Relaxed point defects in TiGe2O6 (C2)

Each is one defect in a periodic cell, named by the atoms that it adds and removes. Nearby atoms may have rearranged, and its site needn't be the most stable one. Unless it was free, the lattice is the bulk crystal's, which may come from another functional.

One O vacancy (Ge16O47Ti8), relaxed in HSE06:
71
Lattice="-9.5013 0 5.6777 -9.6533 0 -5.9783 -0.076 -10.1742 -5.828" pbc="T T T"
Ge -7.27 -9.127 -9.633
O -11.809 -9.634 -9.443
O -12.426 -7.102 -8.39
Ge -12.209 -8.784 -7.966
Ge -7.402 -6.342 -7.91
O -13.667 -9.377 -7.253
O -4.038 -9.278 -7.111
O -8.839 -6.91 -7.124
O -10.913 -8.896 -6.806
O -6.09 -6.283 -6.776
O -10.866 -3.84 -6.825
Ti -14.388 -5.352 -6.093
Ti -9.69 -7.915 -5.914
Ti -4.851 -5.335 -5.885
Ti -9.667 -2.824 -5.948
O -13.163 -6.35 -5.223
O -18.107 -9.065 -5.091
O -8.46 -8.97 -5.118
O -3.637 -6.378 -5.051
O -8.462 -3.856 -5.098
O -15.318 -9.503 -4.858
O -15.263 -4.373 -4.868
O -10.504 -1.747 -4.769
O -5.686 -9.343 -4.692
O -10.432 -6.816 -4.706
O -5.694 -4.353 -4.645
Ge -11.974 -1.127 -4.091
Ge -7.168 -8.835 -3.957
Ge -11.907 -6.205 -4.034
Ge -2.356 -6.255 -3.882
Ge -7.163 -3.753 -3.944
O -11.674 -9.612 -3.607
O -11.723 -4.522 -3.616
O -6.901 -2.076 -3.569
O -16.478 -7.459 -3.491
O -7.013 -7.154 -3.522
O -2.128 -4.572 -3.475
O -17.247 -4.75 -2.859
O -12.278 -7.062 -2.561
O -12.422 -1.985 -2.638
O -7.515 -9.738 -2.507
O -7.585 -4.62 -2.487
O -2.638 -1.999 -2.454
Ge -7.319 -0.941 -2.294
Ge -12.1 -3.632 -2.16
Ge -16.857 -1.239 -2.218
Ge -12.054 -8.742 -2.14
Ge -7.302 -6.285 -2.038
Ge -2.489 -3.683 -2.017
O -18.318 -1.808 -1.483
O -8.769 -1.495 -1.49
O -13.504 -4.251 -1.363
O -3.961 -4.231 -1.289
O -8.666 -6.919 -1.185
O -10.738 -3.642 -1.083
O -15.546 -1.364 -1.09
O -6.065 -1.022 -1.07
O -10.778 -8.901 -0.974
O -5.918 -6.374 -0.993
Ti -9.506 -2.617 -0.272
Ti -14.36 -0.31 -0.229
Ti -4.803 -0.171 -0.118
Ti -9.554 -7.969 -0.032
O -8.299 -3.687 0.533
O -13.085 -1.264 0.62
O -3.591 -1.23 0.705
O -10.316 -1.648 1.009
O -10.386 -6.875 1.126
Ge -7.087 -3.761 1.773
Ge -11.784 -1.116 1.76
O -6.817 -2.124 2.31
